Relaxed structures: I4/mmm Sm2O2Te(101) on Pmc21 InGaN2(010) [wurtzite (10-10)]

3 cells of Sm2O2Te(101) on 4 of InGaN2(010), with [1-1-1] along [100]; the film is strained by −3.7% and −5.0% in the plane and +2.6% along its normal. The learned potential PET-MAD placed the film on the substrate, for up to three pairs of terminations. DFT then relaxed up to 6 Å on each side of the interface, with the rest of the substrate held and the rest of the film rigid, and the same atoms of each slab alone.

The interface (32 Ga, 32 In, 64 N, 30 O, 30 Sm and 15 Te atoms), relaxed in r2SCAN+rVV10:
203
Lattice="-6.6822 0 0 -3.3411 -10.8993 0 0 0 53.76" pbc="T T F"
N -6.681 -7.681 6.538
N -3.34 -7.681 6.538
N -6.681 -2.232 6.538
N -3.34 -2.232 6.538
In -6.683 -5.652 6.764
In -3.342 -5.652 6.764
In -6.683 -0.203 6.764
In -3.342 -0.203 6.764
Ga -8.351 -8.185 7.376
Ga -5.01 -8.185 7.376
Ga -5.01 -2.736 7.376
Ga -1.669 -2.736 7.376
N -8.354 -10.123 7.578
N -5.013 -10.123 7.578
N -5.013 -4.673 7.578
N -1.672 -4.673 7.578
N -8.353 -7.396 9.23
N -5.012 -7.396 9.23
N -5.012 -1.946 9.23
N -1.671 -1.946 9.23
Ga -8.353 -5.466 9.402
Ga -5.012 -5.466 9.402
Ga -5.011 -0.017 9.402
Ga -1.67 -0.017 9.402
N -6.682 -10.333 10.254
N -3.341 -10.333 10.254
In -6.682 -8.159 10.299
In -3.341 -8.159 10.299
N -6.682 -4.883 10.254
N -3.341 -4.883 10.254
In -6.682 -2.709 10.299
In -3.341 -2.709 10.299
In -6.682 -5.451 12.335
In -3.341 -5.451 12.335
In -3.341 -0.001 12.335
In 0 -0.001 12.335
N -6.682 -7.621 12.401
N -3.341 -7.621 12.401
N -6.682 -2.172 12.401
N -3.341 -2.172 12.401
Ga -8.353 -8.182 13.31
Ga -5.012 -8.182 13.31
Ga -5.012 -2.732 13.31
Ga -1.671 -2.732 13.31
N -8.353 -10.126 13.409
N -5.012 -10.126 13.409
N -5.012 -4.676 13.409
N -1.671 -4.676 13.409
N -8.353 -7.401 15.087
N -5.012 -7.401 15.087
N -5.012 -1.951 15.087
N -1.671 -1.951 15.087
Ga -8.353 -5.457 15.185
Ga -5.012 -5.457 15.185
Ga -5.012 -0.007 15.185
Ga -1.671 -0.007 15.185
N -6.682 -10.346 16.094
N -3.341 -10.346 16.094
N -6.682 -4.896 16.094
N -3.341 -4.896 16.094
In -6.682 -8.176 16.16
In -3.341 -8.176 16.16
In -6.682 -2.726 16.16
In -3.341 -2.726 16.16
N -6.682 -7.621 18.25
N -3.341 -7.621 18.25
In -6.682 -5.451 18.184
In -3.341 -5.451 18.184
N -6.682 -2.172 18.25
N -3.341 -2.172 18.25
In -3.341 -0.001 18.184
In 0 -0.001 18.184
Ga -8.353 -8.182 19.159
Ga -5.012 -8.182 19.159
Ga -5.012 -2.732 19.159
Ga -1.671 -2.732 19.159
N -8.353 -10.126 19.257
N -5.012 -10.126 19.257
N -5.012 -4.676 19.257
N -1.671 -4.676 19.257
N -8.353 -7.401 20.935
N -5.012 -7.401 20.935
N -5.012 -1.951 20.935
N -1.671 -1.951 20.935
Ga -8.353 -5.457 21.034
Ga -5.012 -5.457 21.034
Ga -5.012 -0.007 21.034
Ga -1.671 -0.007 21.034
N -6.682 -10.346 21.943
N -3.341 -10.346 21.943
N -6.682 -4.896 21.943
N -3.341 -4.896 21.943
In -6.682 -8.176 22.009
In -3.341 -8.176 22.009
In -6.682 -2.726 22.009
In -3.341 -2.726 22.009
In -6.701 -5.461 23.991
In -3.307 -5.454 24.027
In -3.362 -0.018 24.034
In -3.336 -10.871 24.051
N -6.699 -7.63 24.069
N -3.367 -7.64 24.11
N -3.327 -2.175 24.136
N -6.658 -2.134 24.111
Ga -8.35 -8.222 24.965
Ga -5.062 -8.236 24.995
N -5.016 -4.627 24.957
Ga -5.02 -2.686 25.044
Ga -1.619 -2.71 25.011
N -5.04 -10.167 25.1
N -1.644 -4.648 25.084
N -8.341 -10.152 25.158
Ga -5.084 -5.507 26.64
N -8.309 -7.382 26.682
N -5.152 -7.441 26.741
Ga -5.018 -10.877 26.911
Ga -8.25 -5.465 26.87
N -1.625 -1.964 26.857
Ga -8.376 -10.809 27.024
N -4.965 -1.931 26.955
N -3.39 -5.201 27.559
In -3.255 -3.126 27.587
In -3.331 -7.939 27.718
N -6.569 -4.92 27.738
N -3.39 -10.166 27.792
In -6.823 -8.082 27.947
N -6.652 -10.301 27.985
In -6.677 -2.796 27.999
Sm -4.743 -5.355 29.62
Sm -4.843 -9.627 29.669
O -3.953 -7.486 29.743
O -3.349 -3.459 29.778
Sm -3.784 -1.272 29.92
O -1.737 -0.739 30.254
Te -7.393 -6.776 30.645
Te -6.458 -2.967 31.008
Te -8.676 -10.108 31.325
O -4.167 -5.5 31.835
O -5.147 -9.246 31.948
Sm -2.629 -3.934 32.084
O -3.188 -1.835 32.056
Sm -3.611 -7.631 32.225
Sm -1.375 -0.514 32.487
Sm -6.754 -8.711 33.546
Sm -5.673 -5.067 33.584
Sm -4.639 -1.413 33.677
O -5.119 -7.196 33.905
O -4.037 -3.609 33.923
O -6.297 -10.84 34.006
Te -9.621 -9.809 34.917
Te -8.507 -6.176 34.917
Te -7.394 -2.543 34.917
O -6.324 -8.833 35.884
O -5.211 -5.2 35.884
O -4.097 -1.567 35.884
Sm -4.758 -7.418 36.245
Sm -3.644 -3.785 36.245
Sm -2.53 -0.152 36.245
Sm -7.794 -8.239 37.503
Sm -6.68 -4.606 37.503
Sm -5.567 -0.973 37.503
O -7.341 -10.457 37.862
O -6.228 -6.824 37.862
O -5.114 -3.191 37.862
Te -4.044 -9.481 38.825
Te -2.93 -5.848 38.825
Te -1.816 -2.215 38.825
O -7.43 -8.506 39.792
O -6.316 -4.872 39.792
O -5.202 -1.239 39.792
Sm -6.977 -10.724 40.153
Sm -5.863 -7.091 40.153
Sm -4.749 -3.458 40.153
Sm -8.899 -7.911 41.411
Sm -7.786 -4.278 41.411
Sm -6.672 -0.645 41.411
O -8.446 -10.129 41.77
O -7.333 -6.496 41.77
O -6.219 -2.863 41.77
Te -5.149 -9.153 42.732
Te -4.035 -5.52 42.732
Te -2.921 -1.887 42.732
O -8.505 -8.108 43.624
O -7.391 -4.475 43.624
O -6.278 -0.842 43.624
Sm -7.992 -10.25 43.917
Sm -6.878 -6.617 43.917
Sm -5.765 -2.984 43.917
Sm -3.305 -7.659 45.275
Sm -2.191 -4.026 45.275
Sm -1.077 -0.393 45.275
O -9.514 -9.788 45.493
O -8.401 -6.155 45.493
O -7.287 -2.522 45.493
Te -6.106 -8.813 46.452
Te -4.992 -5.18 46.452
Te -3.878 -1.547 46.452
Sm -8.864 -9.983 47.482
O -2.58 -7.875 47.5
Sm -7.751 -6.35 47.482
O -1.467 -4.242 47.5
Sm -6.637 -2.717 47.482
O -0.353 -0.609 47.5

The strained slab of I4/mmm Sm2O2Te(101) alone (30 O, 30 Sm and 15 Te atoms), relaxed in r2SCAN+rVV10:
75
Lattice="-6.6822 0 0 -3.3411 -10.8993 0 0 0 30.72" pbc="T T F"
Sm -5.891 -8.975 6.466
O -4.302 -7.474 6.485
Sm -4.777 -5.342 6.466
O -3.188 -3.841 6.485
Sm -3.664 -1.708 6.466
O -2.074 -0.208 6.485
Te -8.634 -10.145 7.581
Te -7.521 -6.512 7.581
Te -6.407 -2.879 7.581
O -5.277 -9.158 8.527
O -4.164 -5.525 8.527
O -3.05 -1.892 8.527
Sm -3.615 -7.678 8.784
Sm -2.502 -4.045 8.784
Sm -1.388 -0.412 8.784
Sm -6.817 -8.691 10.168
Sm -5.703 -5.057 10.168
Sm -4.589 -1.424 10.168
O -6.249 -10.85 10.487
O -5.135 -7.217 10.487
O -4.022 -3.584 10.487
Te -9.623 -9.801 11.45
Te -8.51 -6.168 11.45
Te -7.396 -2.535 11.45
O -6.327 -8.825 12.417
O -5.213 -5.192 12.417
O -4.1 -1.559 12.417
Sm -4.76 -7.41 12.778
Sm -3.647 -3.777 12.778
Sm -2.533 -0.144 12.778
Sm -7.797 -8.231 14.036
Sm -6.683 -4.598 14.036
Sm -5.569 -0.965 14.036
O -7.344 -10.449 14.395
O -6.23 -6.816 14.395
O -5.116 -3.183 14.395
Te -4.046 -9.473 15.357
Te -2.933 -5.84 15.357
Te -1.819 -2.207 15.357
O -7.432 -8.498 16.325
O -6.319 -4.865 16.325
O -5.205 -1.232 16.325
Sm -6.979 -10.716 16.686
Sm -5.865 -7.083 16.686
Sm -4.752 -3.45 16.686
Sm -8.902 -7.903 17.944
Sm -7.788 -4.27 17.944
Sm -6.674 -0.637 17.944
O -8.449 -10.121 18.303
O -7.335 -6.488 18.303
O -6.222 -2.855 18.303
Te -5.152 -9.145 19.265
Te -4.038 -5.512 19.265
Te -2.924 -1.879 19.265
O -8.508 -8.1 20.157
O -7.394 -4.467 20.157
O -6.28 -0.834 20.157
Sm -7.995 -10.242 20.45
Sm -6.881 -6.609 20.45
Sm -5.767 -2.976 20.45
Sm -3.307 -7.651 21.808
Sm -2.193 -4.018 21.808
Sm -1.08 -0.385 21.808
O -9.517 -9.78 22.026
O -8.403 -6.147 22.026
O -7.289 -2.514 22.026
Te -6.108 -8.806 22.985
Te -4.995 -5.173 22.985
Te -3.881 -1.539 22.985
Sm -8.867 -9.976 24.015
O -2.583 -7.867 24.033
Sm -7.753 -6.342 24.015
O -1.469 -4.234 24.033
Sm -6.64 -2.709 24.015
O -0.356 -0.601 24.033

The interface (32 Ga, 32 In, 64 N, 30 O, 30 Sm and 15 Te atoms), relaxed in r2SCAN+rVV10:
203
Lattice="-6.6822 0 0 -3.3411 -10.8993 0 0 0 56" pbc="T T F"
N -8.353 -7.389 7.532
N -5.012 -7.389 7.532
N -5.012 -1.939 7.532
N -1.671 -1.939 7.532
Ga -8.356 -5.623 7.897
Ga -5.015 -5.623 7.897
Ga -5.015 -0.173 7.897
Ga -1.673 -0.173 7.897
N -6.685 -10.305 8.481
N -3.344 -10.305 8.481
In -6.681 -8.155 8.479
In -3.34 -8.155 8.479
N -6.685 -4.855 8.481
N -3.344 -4.855 8.481
In -6.681 -2.706 8.479
In -3.34 -2.706 8.479
N -6.684 -7.638 10.643
N -3.343 -7.638 10.643
In -6.685 -5.479 10.632
In -3.344 -5.479 10.632
N -6.684 -2.188 10.643
N -3.343 -2.188 10.643
In -6.685 -0.029 10.632
In -3.344 -0.029 10.632
Ga -8.354 -8.171 11.545
Ga -5.013 -8.171 11.545
Ga -5.013 -2.722 11.545
Ga -1.671 -2.722 11.545
N -8.355 -10.119 11.655
N -5.014 -10.119 11.655
N -5.014 -4.67 11.655
N -1.673 -4.67 11.655
N -8.353 -7.401 13.334
N -5.012 -7.401 13.334
N -5.012 -1.951 13.334
N -1.671 -1.951 13.334
Ga -8.353 -5.457 13.432
Ga -5.012 -5.457 13.432
Ga -5.012 -0.007 13.432
Ga -1.671 -0.007 13.432
N -6.682 -10.346 14.341
N -3.341 -10.346 14.341
N -6.682 -4.896 14.341
N -3.341 -4.896 14.341
In -6.682 -8.176 14.407
In -3.341 -8.176 14.407
In -6.682 -2.726 14.407
In -3.341 -2.726 14.407
In -6.682 -5.451 16.431
In -3.341 -5.451 16.431
In -3.341 -0.001 16.431
In 0 -0.001 16.431
N -6.682 -7.621 16.497
N -3.341 -7.621 16.497
N -6.682 -2.172 16.497
N -3.341 -2.172 16.497
Ga -8.353 -8.182 17.406
Ga -5.012 -8.182 17.406
Ga -5.012 -2.732 17.406
Ga -1.671 -2.732 17.406
N -8.353 -10.126 17.504
N -5.012 -10.126 17.504
N -5.012 -4.676 17.504
N -1.671 -4.676 17.504
N -8.353 -7.401 19.182
N -5.012 -7.401 19.182
N -5.012 -1.951 19.182
N -1.671 -1.951 19.182
Ga -8.353 -5.457 19.281
Ga -5.012 -5.457 19.281
Ga -5.012 -0.007 19.281
Ga -1.671 -0.007 19.281
N -6.682 -10.346 20.19
N -3.341 -10.346 20.19
N -6.682 -4.896 20.19
N -3.341 -4.896 20.19
In -6.682 -8.176 20.256
In -3.341 -8.176 20.256
In -6.682 -2.726 20.256
In -3.341 -2.726 20.256
N -6.682 -7.621 22.345
N -3.341 -7.621 22.345
In -6.682 -5.451 22.279
In -3.341 -5.451 22.279
N -6.682 -2.172 22.345
N -3.341 -2.172 22.345
In -3.341 -0.001 22.279
In 0 -0.001 22.279
Ga -8.353 -8.182 23.254
Ga -5.012 -8.182 23.254
Ga -5.012 -2.732 23.254
Ga -1.671 -2.732 23.254
N -8.353 -10.126 23.353
N -5.012 -10.126 23.353
N -5.012 -4.676 23.353
N -1.671 -4.676 23.353
N -8.382 -7.386 25.016
N -5.024 -7.408 25.026
Ga -5.028 -5.45 25.097
Ga -8.321 -5.429 25.125
N -4.991 -1.967 25.058
N -1.65 -1.978 25.063
Ga -5.015 -0.031 25.142
Ga -1.677 -0.037 25.14
N -3.346 -4.83 25.874
In -3.346 -8.281 26.014
In -6.727 -8.214 26.018
N -6.65 -4.908 26.048
N -6.685 -10.383 26.07
N -3.356 -10.425 26.059
In -6.65 -2.747 26.152
In -3.321 -2.686 26.185
In -3.391 -5.544 27.837
N -3.455 -7.668 28.1
N -6.756 -7.598 28.12
In -6.803 -10.875 28.24
In -6.534 -5.47 28.206
In -6.685 -0.043 28.228
N -6.596 -2.225 28.336
N -3.235 -2.149 28.39
Ga -5.138 -8.369 28.603
N -1.715 -4.919 28.87
Ga -1.542 -3.079 29.026
Ga -8.385 -8.127 29.056
N -8.442 -9.994 29.167
N -4.814 -4.758 29.183
Ga -4.92 -2.877 29.209
N -5.06 -10.116 29.262
O -8.868 -7.335 30.725
Sm -2.929 -5.151 30.931
O -1.505 -3.239 30.971
Sm -3.719 -8.929 31.185
Sm -1.945 -1.068 31.205
O -0.04 -0.1 31.534
Te -4.666 -2.595 32.034
Te -5.566 -6.319 32.375
Te -6.72 -9.773 32.603
O -2.284 -5.281 33.132
O -3.252 -8.863 33.348
O -1.263 -1.61 33.306
Sm -7.395 -3.728 33.409
Sm -8.318 -7.359 33.717
Sm -6.166 -0.197 33.673
Sm -4.866 -8.42 34.933
Sm -3.806 -4.803 34.891
Sm -2.689 -1.14 34.975
O -2.14 -3.343 35.213
O -4.356 -10.583 35.305
O -3.205 -6.904 35.291
Te -7.72 -9.53 36.241
Te -6.606 -5.896 36.241
Te -5.492 -2.263 36.241
O -4.423 -8.554 37.208
O -3.309 -4.921 37.208
O -2.196 -1.288 37.208
Sm -3.97 -10.772 37.57
Sm -2.856 -7.139 37.57
Sm -1.743 -3.506 37.57
Sm -5.893 -7.96 38.827
Sm -4.779 -4.327 38.827
Sm -3.665 -0.694 38.827
O -5.44 -10.178 39.186
O -4.326 -6.545 39.186
O -3.212 -2.911 39.186
Te -8.825 -9.202 40.149
Te -7.711 -5.569 40.149
Te -6.597 -1.936 40.149
O -5.528 -8.226 41.116
O -4.415 -4.593 41.116
O -3.301 -0.96 41.116
Sm -5.075 -10.445 41.477
Sm -3.962 -6.811 41.477
Sm -2.848 -3.178 41.477
Sm -6.998 -7.632 42.735
Sm -5.884 -3.999 42.735
Sm -4.771 -0.366 42.735
O -6.545 -9.85 43.094
O -5.431 -6.217 43.094
O -4.318 -2.584 43.094
Te -3.248 -8.874 44.056
Te -2.134 -5.241 44.056
Te -1.02 -1.608 44.056
O -6.604 -7.829 44.948
O -5.49 -4.196 44.948
O -4.376 -0.563 44.948
Sm -6.091 -9.971 45.241
Sm -4.977 -6.338 45.241
Sm -3.863 -2.704 45.241
Sm -8.085 -7.38 46.599
Sm -6.972 -3.747 46.599
Sm -5.858 -0.114 46.599
O -7.613 -9.509 46.817
O -6.499 -5.875 46.817
O -5.386 -2.242 46.817
Te -4.204 -8.534 47.776
Te -3.091 -4.901 47.776
Te -1.977 -1.268 47.776
Sm -6.963 -9.704 48.806
O -7.361 -7.596 48.824
Sm -5.849 -6.071 48.806
O -6.248 -3.963 48.824
Sm -4.736 -2.438 48.806
O -5.134 -0.33 48.824
